Relaxed structures from a DFT study of Ti(CH3)2Cp adsorbed on Si/Ti-terminated C54-TiSi2(131) (axes a < b < c)

They can include metastable forms and reference structures, such as a clean host or a free molecule. Learned potentials proposed many of the starting structures, and made any amorphous part.

A slab (C7H11Si48Ti25), relaxed in rev-vdW-DF2 with the first 36 atoms held:
91
Lattice="11.2998 0 0 -0.3276 9.7828 0 0 0 25" pbc="T T F"
Ti 2.534 0.134 6.02
Si -0.004 1.211 6
Si 8.731 2.317 6.04
Ti 6.192 3.394 6.02
Si 3.653 4.472 6
Si 1.088 5.578 6.04
Ti 9.849 6.655 6.02
Si 7.311 7.733 6
Si 4.746 8.839 6.04
Si 6.667 0.95 6.575
Si 4.103 2.057 6.615
Ti 1.564 3.134 6.596
Si 10.325 4.211 6.575
Si 7.76 5.317 6.615
Ti 5.221 6.395 6.596
Si 2.682 7.472 6.575
Si 0.117 8.578 6.615
Ti 8.879 9.656 6.596
Si 4.083 0.167 8.302
Si 1.518 1.274 8.342
Ti 10.279 2.351 8.322
Si 7.74 3.428 8.302
Si 5.175 4.535 8.342
Ti 2.636 5.612 8.322
Si 0.098 6.689 8.302
Si 8.832 7.796 8.342
Ti 6.294 8.873 8.322
Si 8.189 1.013 8.918
Ti 5.651 2.09 8.898
Si 3.112 3.168 8.878
Si 0.547 4.274 8.918
Ti 9.308 5.351 8.898
Si 6.769 6.428 8.878
Si 4.204 7.535 8.918
Ti 1.666 8.612 8.898
Si 10.427 9.69 8.878
Si 0.518 2.386 10.613
Si 9.278 3.493 10.648
Si 4.181 5.671 10.623
Si 7.837 8.888 10.612
Si 5.58 0.271 10.684
Ti 3.039 1.339 10.679
Ti 6.703 4.599 10.71
Si 1.601 6.777 10.682
Ti 10.365 7.848 10.67
Ti 9.734 1.025 11.187
Si 7.224 2.146 11.175
Ti 2.093 4.308 11.188
Si 10.888 5.391 11.187
Si 8.324 6.469 11.24
Si 3.221 8.671 11.155
Si 0.94 0.002 11.274
Si 4.615 3.26 11.26
Ti 5.75 7.587 11.332
Ti 7.114 0.279 12.857
Ti 10.793 3.518 12.874
Si 8.362 4.533 12.935
Ti 3.136 6.784 12.879
Si 0.69 7.786 12.878
Si 4.64 1.383 13.02
Si 1.96 2.503 12.98
Si 9.296 8.982 12.971
Si 5.708 5.727 13.075
Ti 2.489 0.03 13.436
Si 8.775 2.066 13.45
Si 3.604 4.32 13.446
Si 4.527 8.785 13.368
Si 11.249 1.034 13.482
Ti 6.247 3.301 13.46
Si 1.139 5.312 13.512
Ti 9.859 6.471 13.553
Si 7.357 7.58 13.605
Ti 7.585 5.549 15.201
H 6.074 2.668 15.412
H 10.333 7.272 15.366
C 6.893 8.005 15.471
H 5.825 8.24 15.597
C 9.671 6.452 15.786
H 7.507 8.874 15.759
C 6.549 3.581 15.862
H 8.651 2.872 16.235
H 4.768 4.898 16.25
H 10.362 5.697 16.192
H 7.114 7.265 16.284
C 7.847 3.564 16.479
C 5.8 4.642 16.479
H 9.221 6.981 16.641
C 7.905 4.621 17.41
C 6.645 5.28 17.415
H 8.766 4.89 18.016
H 6.374 6.131 18.038

A slab (C7H11Si48Ti25), relaxed in rev-vdW-DF2 with the first 36 atoms held:
91
Lattice="11.2998 0 0 -0.3276 9.7828 0 0 0 25" pbc="T T F"
Ti 2.534 0.134 6.02
Si -0.004 1.211 6
Si 8.731 2.317 6.04
Ti 6.192 3.394 6.02
Si 3.653 4.472 6
Si 1.088 5.578 6.04
Ti 9.849 6.655 6.02
Si 7.311 7.733 6
Si 4.746 8.839 6.04
Si 6.667 0.95 6.575
Si 4.103 2.057 6.615
Ti 1.564 3.134 6.596
Si 10.325 4.211 6.575
Si 7.76 5.317 6.615
Ti 5.221 6.395 6.596
Si 2.682 7.472 6.575
Si 0.117 8.578 6.615
Ti 8.879 9.656 6.596
Si 4.083 0.167 8.302
Si 1.518 1.274 8.342
Ti 10.279 2.351 8.322
Si 7.74 3.428 8.302
Si 5.175 4.535 8.342
Ti 2.636 5.612 8.322
Si 0.098 6.689 8.302
Si 8.832 7.796 8.342
Ti 6.294 8.873 8.322
Si 8.189 1.013 8.918
Ti 5.651 2.09 8.898
Si 3.112 3.168 8.878
Si 0.547 4.274 8.918
Ti 9.308 5.351 8.898
Si 6.769 6.428 8.878
Si 4.204 7.535 8.918
Ti 1.666 8.612 8.898
Si 10.427 9.69 8.878
Si 0.511 2.396 10.616
Si 4.177 5.64 10.617
Si 7.841 8.9 10.612
Si 5.612 0.238 10.657
Ti 3.043 1.34 10.704
Si 9.237 3.522 10.689
Ti 6.71 4.59 10.672
Si 1.609 6.787 10.691
Ti 10.362 7.859 10.68
Ti 9.734 1.039 11.182
Si 7.213 2.142 11.196
Ti 2.091 4.298 11.227
Si 10.876 5.413 11.154
Ti 5.762 7.545 11.184
Si 3.238 8.68 11.209
Si 0.956 0.006 11.277
Si 4.624 3.25 11.324
Si 8.272 6.511 11.278
Ti 7.153 0.253 12.855
Si 4.672 1.286 12.933
Ti 10.78 3.548 12.863
Si 8.321 4.522 12.924
Ti 3.161 6.804 12.877
Si 0.698 7.863 12.949
Si 5.644 5.743 13.013
Si 9.3 9.008 12.984
Si 1.979 2.502 13.096
Si 1.023 5.458 13.409
Ti 9.865 6.527 13.432
Si 11.235 1.072 13.46
Si 8.791 2.054 13.493
Si 3.655 4.327 13.481
Si 7.3 7.558 13.49
Si 4.856 8.558 13.478
Ti 2.573 0.072 13.576
Ti 6.164 3.209 13.612
H 6.655 2.041 15.207
Ti 3.607 2.465 15.335
H 3.061 9.04 15.262
C 3.148 0.258 15.733
C 5.874 2.687 15.711
H 0.852 3.85 15.732
H 6.305 3.718 15.811
H 2.998 5.485 15.977
C 1.752 3.644 16.305
H 2.299 0.062 16.402
H 4.046 0.384 16.376
C 2.892 4.497 16.416
H 5.886 2.272 16.728
C 1.977 2.512 17.116
H 1.281 1.689 17.246
C 3.813 3.873 17.29
H 4.776 4.279 17.587
C 3.257 2.64 17.713
H 3.728 1.919 18.38

A slab (C7H11Si48Ti25), relaxed in rev-vdW-DF2 with the first 36 atoms held:
91
Lattice="11.2998 0 0 -0.3276 9.7828 0 0 0 25" pbc="T T F"
Ti 2.534 0.134 6.02
Si -0.004 1.211 6
Si 8.731 2.317 6.04
Ti 6.192 3.394 6.02
Si 3.653 4.472 6
Si 1.088 5.578 6.04
Ti 9.849 6.655 6.02
Si 7.311 7.733 6
Si 4.746 8.839 6.04
Si 6.667 0.95 6.575
Si 4.103 2.057 6.615
Ti 1.564 3.134 6.596
Si 10.325 4.211 6.575
Si 7.76 5.317 6.615
Ti 5.221 6.395 6.596
Si 2.682 7.472 6.575
Si 0.117 8.578 6.615
Ti 8.879 9.656 6.596
Si 4.083 0.167 8.302
Si 1.518 1.274 8.342
Ti 10.279 2.351 8.322
Si 7.74 3.428 8.302
Si 5.175 4.535 8.342
Ti 2.636 5.612 8.322
Si 0.098 6.689 8.302
Si 8.832 7.796 8.342
Ti 6.294 8.873 8.322
Si 8.189 1.013 8.918
Ti 5.651 2.09 8.898
Si 3.112 3.168 8.878
Si 0.547 4.274 8.918
Ti 9.308 5.351 8.898
Si 6.769 6.428 8.878
Si 4.204 7.535 8.918
Ti 1.666 8.612 8.898
Si 10.427 9.69 8.878
Si 0.523 2.4 10.604
Si 7.838 8.917 10.624
Si 5.6 0.248 10.678
Ti 3.054 1.309 10.657
Si 9.243 3.529 10.682
Ti 6.71 4.596 10.676
Si 4.171 5.656 10.659
Si 1.63 6.764 10.688
Ti 10.367 7.864 10.676
Ti 9.727 1.066 11.184
Si 7.223 2.152 11.168
Si 4.619 3.241 11.237
Si 10.876 5.419 11.178
Ti 5.764 7.56 11.179
Si 3.232 8.64 11.212
Si 0.955 0.028 11.253
Ti 2.085 4.298 11.277
Si 8.279 6.521 11.289
Si 0.645 7.879 12.808
Ti 7.136 0.29 12.872
Si 4.673 1.27 12.913
Ti 10.787 3.532 12.858
Si 1.925 2.387 12.951
Si 8.345 4.566 12.959
Si 5.683 5.742 12.965
Si 9.266 9.02 12.952
Ti 3.143 6.797 13.057
Ti 6.206 3.257 13.431
Si 3.728 4.165 13.359
Si 4.813 8.642 13.45
Si 11.14 1.076 13.503
Si 8.726 2.136 13.514
Si 1.004 5.414 13.479
Ti 9.883 6.569 13.472
Si 7.268 7.596 13.498
Ti 2.207 9.731 13.562
H 3.929 6.348 14.915
Ti 1.071 7.416 15.225
H 3.313 0.289 15.405
H 9.212 6.521 15.46
C 3.052 6.549 15.602
C 2.04 9.534 15.732
C 10.19 6.802 15.924
H 1.661 0.532 16.057
H 2.88 5.568 16.075
H 11.133 4.805 16.331
H 3.514 7.221 16.347
H 9.914 9.003 16.254
C 11.089 5.87 16.543
C 10.432 8.082 16.515
H 2.402 9.017 16.631
C 0.602 6.581 17.45
C 0.188 7.942 17.438
H 0.617 8.743 18.034
H 1.402 6.162 18.055
